Relaxed structures from a DFT study of Zn substituting for Si at the (011) twin boundary in C54 TiSi2

They can include metastable forms and reference structures, such as a clean host or a free molecule. Learned potentials proposed many of the starting structures, and made any amorphous part.

A periodic cell (Si63Ti32Zn), relaxed in r2SCAN:
96
Lattice="9.5577 0 0 4.7789 8.228 8.5215 4.7789 -8.228 8.5215" pbc="T T T"
Ti 2.384 0 0
Si 3.575 -0.718 2.135
Si 8.358 -0.717 2.124
Si 5.968 0.722 2.128
Si 10.744 0.724 2.126
Ti 3.579 2.06 2.133
Si 9.562 -2.776 4.247
Si 7.165 -1.34 4.249
Si 4.779 -2.784 4.251
Si 11.924 -1.375 4.276
Ti 4.775 -0.001 4.262
Ti 9.553 0.005 4.261
Si 7.167 1.338 4.26
Si 11.941 1.331 4.258
Si 4.775 2.777 4.265
Si 9.553 2.78 4.258
Ti 7.17 4.119 4.267
Ti 11.942 4.114 4.266
Ti 5.972 -6.166 6.388
Si 8.418 -4.798 6.392
Si 13.087 -4.798 6.386
Si 5.971 -3.395 6.39
Zn 10.748 -3.419 6.39
Ti 3.615 -2.038 6.391
Ti 8.328 -2.038 6.384
Si 5.974 -0.713 6.389
Si 10.751 -0.727 6.39
Si 8.365 0.726 6.392
Si 13.135 0.726 6.388
Ti 5.972 2.056 6.388
Ti 10.751 2.056 6.388
Si 8.364 3.391 6.388
Si 13.14 3.392 6.39
Si 5.971 4.834 6.39
Si 10.75 4.835 6.39
Ti 8.36 6.167 6.387
Ti 13.14 6.167 6.39
Ti 11.941 -8.221 8.516
Si 9.55 -6.895 8.527
Si 14.331 -6.888 8.514
Si 7.172 -5.45 8.514
Si 11.922 -5.43 8.507
Ti 4.778 -4.118 8.521
Si 7.167 -2.784 8.526
Si 11.942 -2.776 8.531
Si 9.574 -1.375 8.503
Si 14.334 -1.34 8.529
Ti 7.169 -0.001 8.52
Ti 11.949 0.005 8.52
Si 4.779 1.339 8.518
Si 9.563 1.331 8.519
Si 7.167 2.777 8.515
Si 11.947 2.781 8.521
Ti 4.774 4.119 8.514
Ti 9.56 4.114 8.515
Si 7.169 5.449 8.513
Si 11.946 5.45 8.518
Si 9.55 6.893 8.519
Si 14.33 6.9 8.516
Ti 9.533 -4.123 8.585
Ti 13.135 -6.168 10.645
Si 13.134 -3.386 10.648
Si 8.371 -0.717 10.644
Ti 8.364 2.06 10.644
Si 5.969 3.398 10.631
Si 10.753 3.392 10.647
Si 8.369 4.841 10.631
Ti 5.972 6.173 10.636
Ti 10.749 6.173 10.643
Si 10.756 -4.831 10.67
Si 15.53 -4.836 10.652
Si 8.352 -3.386 10.671
Ti 10.75 -2.056 10.661
Ti 15.53 -2.055 10.655
Si 13.145 -0.717 10.654
Si 5.975 0.723 10.652
Si 10.755 0.724 10.653
Ti 13.145 2.059 10.653
Si 13.144 4.842 10.654
Ti 7.19 4.105 12.718
Si 9.556 -2.78 12.787
Si 14.336 -2.778 12.781
Si 7.171 -1.336 12.782
Si 11.948 -1.329 12.785
Ti 9.56 0 12.781
Ti 14.34 0.007 12.787
Si 7.174 1.333 12.773
Si 11.951 1.34 12.785
Si 9.549 2.778 12.786
Si 14.356 2.798 12.793
Ti 11.945 4.109 12.782
Si 10.752 -0.719 14.91
Si 15.531 -0.742 14.911
Si 8.362 0.722 14.907
Si 13.137 0.722 14.915
Ti 15.53 1.994 14.91

A periodic cell (Si127Ti64Zn), relaxed in r2SCAN with the first 40 atoms held:
192
Lattice="9.5577 5.9227 0 -9.5577 5.9227 0 0 0 23.9105" pbc="T T T"
Ti -0.637 1.711 0
Ti -4.143 4.672 0
Ti 0.637 4.673 0
Ti 5.416 4.672 0
Ti -5.416 7.634 0
Ti -0.637 7.634 0
Ti 4.142 7.634 0
Ti 0.637 10.595 0
Si -3 2.649 1.154
Si 1.779 2.649 1.154
Si -6.558 5.611 1.154
Si -1.779 5.611 1.154
Si 3 5.611 1.154
Si 7.779 5.611 1.154
Si -3 8.572 1.154
Si 1.779 8.572 1.154
Si 0.604 0.649 1.992
Si -5.383 3.61 1.992
Si -0.604 3.61 1.992
Si 4.175 3.611 1.992
Si -4.175 6.572 1.992
Si 0.604 6.572 1.992
Si 5.383 6.572 1.992
Si -0.604 9.533 1.992
Si 0.604 0.649 21.918
Si -5.383 3.61 21.918
Si -0.604 3.61 21.918
Si 4.175 3.611 21.918
Si -4.175 6.572 21.918
Si 0.604 6.572 21.918
Si 5.383 6.572 21.918
Si -0.604 9.533 21.918
Si -3 2.649 22.756
Si 1.779 2.649 22.756
Si -6.558 5.611 22.756
Si -1.779 5.611 22.756
Si 3 5.611 22.756
Si 7.779 5.611 22.756
Si -3 8.572 22.756
Si 1.779 8.572 22.756
Ti -1.778 1.573 3.023
Ti -3.002 4.534 3.023
Ti 1.778 4.535 3.026
Ti 6.558 4.535 3.026
Ti -6.558 7.497 3.027
Ti -1.78 7.497 3.026
Ti 2.999 7.497 3.028
Ti 1.777 10.456 3.026
Si 0.59 2.504 3.975
Si -5.371 5.465 3.973
Si -0.592 5.466 3.975
Si 4.188 5.466 3.975
Si -4.191 8.431 3.98
Si 0.585 8.428 3.98
Si 5.367 8.43 3.976
Si -0.589 11.39 3.978
Si -1.79 3.516 5.014
Si 2.988 3.518 5.024
Si -7.773 6.477 5.022
Si -2.995 6.476 5.016
Si 1.785 6.481 5.025
Si 6.567 6.482 5.016
Si -1.789 9.442 5.023
Si 2.985 9.443 5.023
Ti -0.594 1.48 5.971
Ti -4.188 4.438 5.97
Ti 0.595 4.436 5.971
Ti 5.373 4.445 5.978
Ti -5.38 7.397 5.972
Ti -0.602 7.397 5.98
Ti 4.177 7.405 5.971
Ti 0.59 10.361 5.983
Si -2.993 2.404 6.922
Si 1.787 2.396 6.932
Si -1.792 5.344 6.911
Si -6.57 5.357 6.932
Si 2.989 5.36 6.929
Si 7.771 5.376 6.924
Si -2.999 8.322 6.92
Si 1.782 8.321 6.933
Si 0.581 0.448 7.985
Si -5.368 3.412 7.976
Si -0.586 3.413 7.968
Si 4.191 3.409 7.979
Si -4.197 6.373 7.973
Si 0.593 6.369 7.973
Si 5.363 6.39 7.965
Si -0.618 9.341 8.011
Ti -1.784 1.398 8.917
Ti -2.999 4.346 8.924
Ti 1.781 4.339 8.925
Ti 6.535 4.373 8.876
Ti -1.783 7.249 8.863
Ti -6.556 7.306 8.93
Ti 2.992 7.308 8.927
Ti 1.777 10.256 8.925
Si -0.611 11.198 9.935
Si 0.603 2.308 9.962
Si -5.38 5.264 9.961
Si -0.597 5.259 9.962
Si 4.176 5.269 9.95
Si -4.121 8.247 9.978
Si 0.54 8.229 9.976
Si 5.389 8.218 9.966
Si -1.779 3.268 10.804
Si 3.009 3.272 10.801
Si -7.787 6.223 10.794
Si -2.975 6.242 10.803
Si 1.769 6.234 10.801
Si 6.59 6.187 10.792
Zn -1.81 9.166 10.801
Si 2.994 9.187 10.803
Ti -0.636 1.24 11.958
Ti -4.14 4.205 11.956
Ti 0.636 4.203 11.96
Ti 5.378 4.223 11.976
Ti -0.623 7.112 12.006
Ti -5.413 7.165 11.951
Ti 4.142 7.155 11.959
Ti 0.65 10.129 11.969
Si -1.781 3.262 13.113
Si 2.997 3.268 13.112
Si -7.778 6.231 13.109
Si -3 6.236 13.114
Si 1.782 6.224 13.116
Si 6.567 6.223 13.106
Si -1.753 9.169 13.135
Si 3.005 9.188 13.111
Si -5.382 5.265 13.95
Si 0.6 2.302 13.956
Si -0.601 5.251 13.967
Si 4.167 5.268 13.961
Si -4.172 8.227 13.951
Si 0.601 8.223 13.966
Si 5.387 8.222 13.951
Si -0.609 11.186 13.951
Ti -1.78 1.38 14.987
Ti -3 4.339 14.989
Ti 1.78 4.333 14.996
Ti 6.559 4.339 14.985
Ti -6.559 7.302 14.986
Ti -1.775 7.29 15.002
Ti 3.002 7.306 14.989
Ti 1.782 10.262 14.986
Si 0.588 0.445 15.937
Si -5.364 3.409 15.94
Si -0.59 3.403 15.945
Si 4.19 3.402 15.942
Si -4.191 6.368 15.941
Si 0.596 6.365 15.944
Si 5.37 6.373 15.938
Si -0.587 9.327 15.943
Si -2.991 2.396 16.983
Si 1.788 2.393 16.985
Si -6.567 5.355 16.984
Si -1.786 5.353 16.985
Si 2.992 5.355 16.985
Si 7.771 5.355 16.981
Si -2.993 8.319 16.982
Si 1.789 8.32 16.983
Ti -0.595 1.47 17.939
Ti -4.182 4.439 17.936
Ti 0.597 4.437 17.938
Ti 5.375 4.44 17.935
Ti -5.375 7.395 17.94
Ti -0.595 7.395 17.939
Ti 4.184 7.396 17.938
Ti 0.596 10.362 17.937
Si -1.786 3.514 18.892
Si 2.992 3.515 18.891
Si -7.769 6.479 18.89
Si -2.991 6.479 18.89
Si 1.79 6.479 18.89
Si 6.569 6.479 18.889
Si -1.786 9.439 18.891
Si 2.992 9.439 18.891
Si 0.591 2.504 19.933
Si -5.368 5.466 19.934
Si -0.59 5.465 19.934
Si 4.19 5.466 19.933
Si -4.188 8.428 19.933
Si 0.591 8.428 19.933
Si 5.37 8.427 19.933
Si -0.589 11.389 19.933
Ti -1.778 1.574 20.884
Ti -3 4.533 20.886
Ti 1.779 4.533 20.886
Ti 6.558 4.533 20.885
Ti -6.556 7.497 20.883
Ti -1.778 7.496 20.883
Ti 3.001 7.497 20.884
Ti 1.779 10.455 20.886

A periodic cell (Si127Ti64Zn), relaxed in r2SCAN with the first 40 atoms held:
192
Lattice="9.5577 5.9227 0 -9.5577 5.9227 0 0 0 23.9105" pbc="T T T"
Ti -0.637 1.711 0
Ti -4.143 4.672 0
Ti 0.637 4.673 0
Ti 5.416 4.672 0
Ti -5.416 7.634 0
Ti -0.637 7.634 0
Ti 4.142 7.634 0
Ti 0.637 10.595 0
Si -3 2.649 1.154
Si 1.779 2.649 1.154
Si -6.558 5.611 1.154
Si -1.779 5.611 1.154
Si 3 5.611 1.154
Si 7.779 5.611 1.154
Si -3 8.572 1.154
Si 1.779 8.572 1.154
Si 0.604 0.649 1.992
Si -5.383 3.61 1.992
Si -0.604 3.61 1.992
Si 4.175 3.611 1.992
Si -4.175 6.572 1.992
Si 0.604 6.572 1.992
Si 5.383 6.572 1.992
Si -0.604 9.533 1.992
Si 0.604 0.649 21.918
Si -5.383 3.61 21.918
Si -0.604 3.61 21.918
Si 4.175 3.611 21.918
Si -4.175 6.572 21.918
Si 0.604 6.572 21.918
Si 5.383 6.572 21.918
Si -0.604 9.533 21.918
Si -3 2.649 22.756
Si 1.779 2.649 22.756
Si -6.558 5.611 22.756
Si -1.779 5.611 22.756
Si 3 5.611 22.756
Si 7.779 5.611 22.756
Si -3 8.572 22.756
Si 1.779 8.572 22.756
Ti -1.778 1.575 3.025
Ti -3.001 4.536 3.025
Ti 1.778 4.535 3.026
Ti 6.558 4.534 3.027
Ti -6.557 7.497 3.027
Ti -1.78 7.497 3.028
Ti 2.999 7.497 3.026
Ti 1.778 10.456 3.026
Si 0.59 2.508 3.975
Si -5.368 5.466 3.976
Si -0.591 5.469 3.978
Si 4.188 5.468 3.975
Si -4.189 8.428 3.981
Si 0.589 8.427 3.98
Si 5.368 8.43 3.977
Si -0.592 11.387 3.976
Si -1.791 3.521 5.018
Si 2.991 3.52 5.02
Si -7.772 6.479 5.02
Si -2.991 6.482 5.023
Si 1.791 6.478 5.025
Si 6.566 6.484 5.016
Si -1.794 9.435 5.027
Si 2.991 9.443 5.021
Ti -0.596 1.483 5.968
Ti -4.184 4.443 5.976
Ti 0.594 4.44 5.973
Ti 5.375 4.445 5.969
Ti -5.379 7.395 5.973
Ti -0.596 7.401 5.983
Ti 4.18 7.402 5.971
Ti 0.597 10.361 5.973
Si -2.991 2.404 6.927
Si 1.787 2.405 6.927
Si -6.569 5.357 6.928
Si -1.79 5.362 6.931
Si 2.998 5.35 6.936
Si 7.776 5.369 6.915
Si 1.79 8.32 6.933
Si -3.006 8.337 6.971
Si 0.581 0.451 7.975
Si -5.37 3.41 7.972
Si -0.587 3.411 7.973
Si 4.203 3.408 7.98
Si -4.193 6.382 7.987
Si 0.601 6.367 7.978
Si 5.366 6.382 7.958
Si -0.592 9.344 7.977
Ti -1.778 1.381 8.921
Ti -2.999 4.339 8.923
Ti 1.78 4.335 8.94
Ti 6.578 4.394 8.896
Ti -6.596 7.288 8.905
Ti -1.75 7.285 8.918
Ti 3.002 7.304 8.928
Ti 1.778 10.266 8.928
Si 0.611 2.299 9.968
Si -5.369 5.292 9.97
Si -0.602 5.259 9.971
Si 4.2 5.258 9.954
Zn -4.184 8.224 9.97
Si 0.598 8.227 9.964
Si 5.38 8.232 9.962
Si -0.616 11.174 9.964
Si 3.09 3.242 10.78
Si -1.779 3.264 10.803
Si -7.783 6.22 10.81
Si -3.006 6.215 10.806
Si 1.785 6.225 10.804
Si 6.563 6.241 10.806
Si -1.857 9.161 10.791
Si 3.006 9.195 10.8
Ti -0.637 1.24 11.961
Ti -4.145 4.195 11.965
Ti 0.639 4.198 11.955
Ti 5.419 4.252 11.995
Ti -5.458 7.111 12.022
Ti -0.629 7.162 11.961
Ti 4.143 7.163 11.962
Ti 0.629 10.116 11.959
Si -1.782 3.266 13.113
Si 3.001 3.269 13.108
Si -7.793 6.217 13.119
Si -3.004 6.219 13.111
Si 1.778 6.226 13.112
Si 6.563 6.242 13.118
Si -1.784 9.185 13.104
Si 2.991 9.185 13.112
Si -0.605 5.262 13.948
Si -4.175 8.232 13.945
Si 0.6 2.301 13.956
Si -5.384 5.246 13.972
Si 4.165 5.272 13.96
Si 0.599 8.222 13.956
Si 5.376 8.229 13.961
Si -0.613 11.183 13.951
Ti -1.78 1.383 14.99
Ti -3.002 4.337 14.993
Ti 1.777 4.338 14.988
Ti 6.555 4.341 14.985
Ti -6.559 7.301 14.981
Ti -1.781 7.301 14.983
Ti 2.995 7.303 14.99
Ti 1.774 10.257 14.992
Si 0.585 0.444 15.936
Si -5.371 3.405 15.945
Si -0.591 3.409 15.94
Si 4.188 3.404 15.94
Si -4.188 6.368 15.943
Si 0.586 6.368 15.938
Si 5.366 6.371 15.941
Si -0.593 9.329 15.938
Si -2.994 2.397 16.984
Si 1.787 2.394 16.98
Si -6.568 5.356 16.983
Si -1.789 5.356 16.984
Si 2.989 5.355 16.983
Si 7.767 5.355 16.984
Si -2.992 8.32 16.98
Si 1.784 8.318 16.984
Ti -0.597 1.473 17.938
Ti -4.184 4.439 17.937
Ti 0.595 4.438 17.934
Ti 5.373 4.439 17.935
Ti -5.375 7.395 17.939
Ti -0.597 7.396 17.939
Ti 4.181 7.394 17.941
Ti 0.594 10.362 17.934
Si -1.787 3.516 18.891
Si 2.991 3.516 18.89
Si -7.77 6.48 18.888
Si -2.991 6.48 18.89
Si 1.787 6.478 18.89
Si 6.566 6.48 18.889
Si -1.789 9.44 18.89
Si 2.991 9.439 18.891
Si 0.59 2.504 19.933
Si -5.369 5.466 19.934
Si -0.589 5.466 19.933
Si 4.189 5.466 19.933
Si -4.189 8.428 19.933
Si 0.59 8.428 19.932
Si 5.369 8.428 19.933
Si -0.59 11.389 19.933
Ti -1.778 1.574 20.883
Ti -3.001 4.533 20.886
Ti 1.778 4.532 20.886
Ti 6.557 4.533 20.885
Ti -6.557 7.497 20.883
Ti -1.778 7.496 20.883
Ti 3 7.496 20.883
Ti 1.778 10.456 20.886

A slab (Si127Ti64Zn), relaxed in r2SCAN with the first 40 atoms held:
192
Lattice="9.5577 5.9227 0 -9.5577 5.9227 0 0 0 36.36" pbc="T T F"
Si 0.636 0.672 14.702
Si -5.349 3.63 14.705
Si -0.57 3.63 14.705
Si 4.209 3.63 14.705
Si -4.143 6.595 14.702
Si 0.636 6.595 14.702
Si 5.415 6.595 14.702
Si -0.57 9.553 14.705
Si -2.964 2.669 15.547
Si 1.815 2.669 15.547
Si -6.527 5.633 15.548
Si -1.748 5.633 15.548
Si 3.031 5.633 15.548
Si 7.81 5.633 15.548
Si -2.964 8.592 15.547
Si 1.815 8.592 15.547
Ti -0.604 1.732 16.701
Ti -4.108 4.691 16.7
Ti 0.671 4.692 16.7
Ti 5.45 4.691 16.7
Ti -5.383 7.656 16.701
Ti -0.604 7.655 16.701
Ti 4.175 7.655 16.701
Ti 0.671 10.614 16.7
Si -2.963 2.673 17.856
Si 1.816 2.673 17.856
Si -6.526 5.635 17.856
Si -1.747 5.635 17.856
Si 3.032 5.635 17.856
Si 7.811 5.635 17.856
Si -2.963 8.596 17.856
Si 1.816 8.596 17.856
Si 0.637 0.671 18.694
Si -5.348 3.632 18.695
Si -0.569 3.632 18.695
Si 4.21 3.632 18.695
Si -4.142 6.594 18.694
Si 0.637 6.594 18.694
Si 5.416 6.594 18.694
Si -0.569 9.555 18.695
Si -0.214 3.078 6.498
Si 4.565 3.078 6.498
Si -0.214 9.001 6.499
Si 4.565 9.001 6.499
Si -5.43 5.34 6.906
Si -0.651 5.34 6.906
Si 4.128 5.34 6.906
Si -0.651 11.263 6.906
Ti -2.95 4.286 7.747
Ti 1.829 4.286 7.746
Ti 6.607 4.286 7.747
Ti 1.829 10.209 7.747
Ti -1.768 1.413 7.801
Ti -6.547 7.336 7.801
Ti -1.768 7.336 7.801
Ti 3.011 7.336 7.801
Si -8.89 6.335 8.734
Si -4.111 6.335 8.734
Si 0.668 6.335 8.734
Si 5.447 6.335 8.734
Si -5.333 3.397 8.818
Si -0.554 3.397 8.818
Si 4.225 3.397 8.818
Si -0.554 9.319 8.818
Si -2.967 2.441 9.727
Si 1.812 2.441 9.727
Si -6.502 5.354 9.726
Si -1.723 5.354 9.726
Si 3.056 5.354 9.726
Si 7.834 5.354 9.726
Si -2.967 8.363 9.727
Si 1.812 8.363 9.727
Ti -0.564 1.477 10.703
Ti -4.131 4.471 10.728
Ti 0.648 4.471 10.728
Ti 5.426 4.471 10.728
Ti -5.343 7.4 10.703
Ti -0.564 7.4 10.703
Ti 4.215 7.4 10.703
Ti 0.648 10.394 10.728
Si -1.752 3.527 11.686
Si 3.026 3.527 11.686
Si -7.726 6.507 11.668
Si -2.947 6.507 11.668
Si 1.831 6.507 11.668
Si 6.61 6.507 11.668
Si -1.752 9.45 11.686
Si 3.026 9.45 11.686
Si 0.622 2.518 12.719
Si -5.333 5.481 12.723
Si -0.554 5.48 12.723
Si 4.224 5.481 12.723
Si -4.157 8.44 12.719
Si 0.621 8.44 12.719
Si 5.4 8.441 12.718
Si -0.554 11.403 12.723
Ti -1.749 1.593 13.671
Ti -2.965 4.554 13.672
Ti 1.814 4.553 13.672
Ti 6.593 4.554 13.672
Ti -6.528 7.516 13.67
Ti -1.749 7.516 13.671
Ti 3.03 7.516 13.67
Ti 1.814 10.476 13.672
Ti -1.745 1.595 19.73
Ti -2.966 4.556 19.728
Ti 1.812 4.556 19.727
Ti 6.591 4.557 19.728
Ti -6.524 7.518 19.729
Ti -1.745 7.517 19.729
Ti 3.034 7.518 19.728
Ti 1.812 10.479 19.727
Si 0.623 2.528 20.683
Si -5.334 5.489 20.681
Si -0.557 5.487 20.682
Si 4.223 5.489 20.681
Si -4.155 8.452 20.682
Si 0.625 8.451 20.684
Si 5.401 8.45 20.682
Si -0.557 11.409 20.682
Si -1.758 3.538 21.726
Si 3.022 3.539 21.723
Si -7.736 6.499 21.723
Si -2.96 6.496 21.721
Si 1.823 6.498 21.719
Si 6.601 6.498 21.725
Si -1.756 9.463 21.723
Si 3.024 9.463 21.724
Ti -0.564 1.496 22.68
Ti -4.152 4.453 22.677
Ti 0.628 4.46 22.679
Ti 5.406 4.46 22.68
Ti -5.34 7.421 22.677
Ti -0.563 7.421 22.676
Ti 4.219 7.421 22.681
Ti 0.628 10.386 22.683
Si -2.955 2.42 23.639
Si 1.821 2.422 23.634
Si -6.535 5.385 23.637
Si -1.761 5.384 23.642
Si 3.025 5.383 23.637
Si 7.795 5.381 23.645
Si -2.955 8.347 23.634
Si 1.829 8.347 23.633
Si 0.621 0.461 24.675
Si -5.336 3.442 24.687
Si -0.569 3.433 24.679
Si 4.216 3.433 24.675
Si -4.148 6.381 24.667
Si 0.637 6.383 24.661
Si 5.41 6.375 24.68
Si -0.552 9.354 24.682
Ti -1.759 1.41 25.643
Ti 1.821 4.345 25.635
Ti -6.539 7.344 25.642
Ti -1.746 7.329 25.62
Ti 3.047 7.328 25.63
Ti 1.823 10.27 25.636
Ti -2.96 4.346 25.657
Ti 6.602 4.328 25.666
Si -5.365 5.306 26.628
Si -0.567 5.304 26.581
Si -4.134 8.204 26.611
Si 0.671 8.238 26.616
Si -0.6 11.207 26.63
Si 0.625 2.333 26.658
Si 4.219 5.294 26.671
Si 5.433 8.232 26.654
Si 6.585 6.231 27.549
Si -7.783 6.268 27.523
Si 1.854 6.251 27.517
Si 3.021 3.334 27.629
Si -2.945 6.265 27.564
Si -1.703 9.171 27.643
Si 3.045 9.207 27.613
Si -1.75 3.355 27.718
Ti -5.459 7.211 28.545
Ti -0.613 1.233 28.608
Ti 5.478 4.134 28.557
Ti -4.163 4.316 28.588
Ti 0.53 4.351 28.605
Ti -0.439 7.125 28.619
Ti 4.187 7.148 28.622
Ti 0.605 10.197 28.555
Si -3.088 2.241 29.422
Si 1.661 2.303 29.415
Si 1.789 8.293 29.513
Si -2.021 5.377 29.606
Zn -3.045 7.758 29.666
Si -7.404 5.974 29.842
Si 6.87 5.922 29.874
Si 2.099 6.019 29.856

A slab (Si127Ti64Zn), relaxed in r2SCAN with the first 40 atoms held:
192
Lattice="9.5577 5.9227 0 -9.5577 5.9227 0 0 0 36.36" pbc="T T F"
Si 0.636 0.672 14.702
Si -5.349 3.63 14.705
Si -0.57 3.63 14.705
Si 4.209 3.63 14.705
Si -4.143 6.595 14.702
Si 0.636 6.595 14.702
Si 5.415 6.595 14.702
Si -0.57 9.553 14.705
Si -2.964 2.669 15.547
Si 1.815 2.669 15.547
Si -6.527 5.633 15.548
Si -1.748 5.633 15.548
Si 3.031 5.633 15.548
Si 7.81 5.633 15.548
Si -2.964 8.592 15.547
Si 1.815 8.592 15.547
Ti -0.604 1.732 16.701
Ti -4.108 4.691 16.7
Ti 0.671 4.692 16.7
Ti 5.45 4.691 16.7
Ti -5.383 7.656 16.701
Ti -0.604 7.655 16.701
Ti 4.175 7.655 16.701
Ti 0.671 10.614 16.7
Si -2.963 2.673 17.856
Si 1.816 2.673 17.856
Si -6.526 5.635 17.856
Si -1.747 5.635 17.856
Si 3.032 5.635 17.856
Si 7.811 5.635 17.856
Si -2.963 8.596 17.856
Si 1.816 8.596 17.856
Si 0.637 0.671 18.694
Si -5.348 3.632 18.695
Si -0.569 3.632 18.695
Si 4.21 3.632 18.695
Si -4.142 6.594 18.694
Si 0.637 6.594 18.694
Si 5.416 6.594 18.694
Si -0.569 9.555 18.695
Si -0.214 3.078 6.498
Si 4.565 3.077 6.499
Si -0.214 9 6.498
Si 4.565 9 6.498
Si -5.43 5.34 6.906
Si -0.651 5.34 6.906
Si 4.128 5.34 6.906
Si -0.651 11.263 6.906
Ti -2.951 4.285 7.746
Ti 1.828 4.286 7.747
Ti 6.607 4.286 7.747
Ti 1.828 10.208 7.746
Ti -1.768 1.413 7.801
Ti -6.546 7.336 7.801
Ti -1.768 7.336 7.801
Ti 3.011 7.336 7.801
Si -8.89 6.335 8.734
Si -4.111 6.335 8.734
Si 0.668 6.335 8.734
Si 5.447 6.335 8.734
Si -5.333 3.396 8.818
Si -0.554 3.397 8.818
Si 4.225 3.397 8.818
Si -0.554 9.319 8.818
Si -2.967 2.44 9.727
Si 1.812 2.44 9.727
Si -6.502 5.354 9.726
Si -1.723 5.354 9.726
Si 3.056 5.354 9.726
Si 7.835 5.354 9.726
Si -2.967 8.363 9.727
Si 1.812 8.363 9.727
Ti -0.564 1.477 10.703
Ti -4.131 4.471 10.728
Ti 0.647 4.471 10.728
Ti 5.426 4.471 10.728
Ti -5.343 7.4 10.703
Ti -0.564 7.4 10.703
Ti 4.215 7.4 10.704
Ti 0.648 10.393 10.728
Si -1.753 3.527 11.686
Si 3.026 3.527 11.686
Si -7.726 6.507 11.668
Si -2.947 6.507 11.668
Si 1.831 6.507 11.669
Si 6.61 6.507 11.668
Si -1.753 9.45 11.686
Si 3.026 9.45 11.686
Si 0.621 2.517 12.719
Si -5.333 5.48 12.723
Si -0.554 5.48 12.723
Si 4.224 5.48 12.723
Si -4.157 8.44 12.719
Si 0.622 8.44 12.719
Si 5.4 8.44 12.719
Si -0.554 11.403 12.723
Ti -1.749 1.593 13.671
Ti -2.965 4.554 13.672
Ti 1.814 4.553 13.672
Ti 6.593 4.554 13.672
Ti -6.528 7.516 13.671
Ti -1.749 7.516 13.671
Ti 3.03 7.516 13.671
Ti 1.814 10.476 13.672
Ti -1.744 1.595 19.73
Ti -2.966 4.557 19.726
Ti 1.814 4.557 19.729
Ti 6.592 4.555 19.727
Ti -6.523 7.518 19.729
Ti -1.745 7.518 19.728
Ti 3.034 7.517 19.729
Ti 1.813 10.479 19.728
Si 0.625 2.529 20.682
Si -5.334 5.49 20.681
Si -0.555 5.491 20.681
Si 4.224 5.487 20.685
Si -4.157 8.449 20.686
Si 0.622 8.451 20.683
Si 5.403 8.452 20.682
Si -0.556 11.409 20.681
Si -1.755 3.545 21.723
Si 3.023 3.539 21.727
Si -7.736 6.497 21.72
Si -2.953 6.5 21.723
Si 1.823 6.503 21.727
Si 6.598 6.495 21.723
Si -1.757 9.461 21.727
Si 3.024 9.465 21.724
Ti -0.565 1.499 22.671
Ti -4.15 4.464 22.677
Ti 0.631 4.462 22.678
Ti 5.405 4.455 22.686
Ti -5.34 7.419 22.689
Ti -0.56 7.42 22.685
Ti 4.216 7.419 22.676
Ti 0.628 10.379 22.677
Si -2.96 2.427 23.628
Si 1.826 2.429 23.644
Si -6.536 5.383 23.641
Si -1.756 5.38 23.637
Si 3.02 5.379 23.644
Si 7.8 5.385 23.639
Si -2.955 8.335 23.637
Si 1.827 8.342 23.633
Si 0.629 0.458 24.649
Si -5.34 3.427 24.665
Si -0.546 3.439 24.674
Si 4.222 3.429 24.699
Si -4.141 6.37 24.679
Si 0.631 6.377 24.685
Si 5.404 6.377 24.668
Si -0.56 9.35 24.679
Ti -1.759 1.429 25.612
Ti 6.593 4.34 25.645
Ti -6.517 7.306 25.635
Ti -1.737 7.322 25.633
Ti 3.028 7.335 25.638
Ti -2.935 4.338 25.66
Ti 1.841 4.342 25.669
Ti 1.822 10.296 25.655
Si 0.666 2.302 26.566
Si 5.406 8.24 26.605
Si 0.642 8.253 26.644
Si -0.594 11.256 26.572
Si -5.327 5.292 26.658
Si -0.553 5.3 26.675
Si 4.2 5.296 26.651
Si -4.119 8.217 26.65
Si 1.814 6.253 27.521
Si 6.579 6.273 27.542
Si -1.709 3.301 27.646
Si -2.912 6.25 27.555
Si -7.747 6.286 27.62
Si -1.733 9.209 27.626
Si 3.014 9.223 27.606
Si 3.067 3.25 27.674
Ti -0.534 1.292 28.535
Ti -4.098 4.203 28.581
Ti 0.721 4.166 28.56
Ti 5.435 4.276 28.574
Ti -0.533 7.193 28.643
Ti 4.144 7.239 28.589
Ti 0.471 10.28 28.578
Ti -5.246 7.109 28.687
Si -2.973 1.977 29.429
Si 1.939 1.919 29.483
Si -2.981 8.226 29.502
Si 1.756 8.429 29.596
Zn -6.518 4.844 29.734
Si 7.438 5.572 29.679
Si -2.654 5.965 29.873
Si 1.998 6.12 29.859
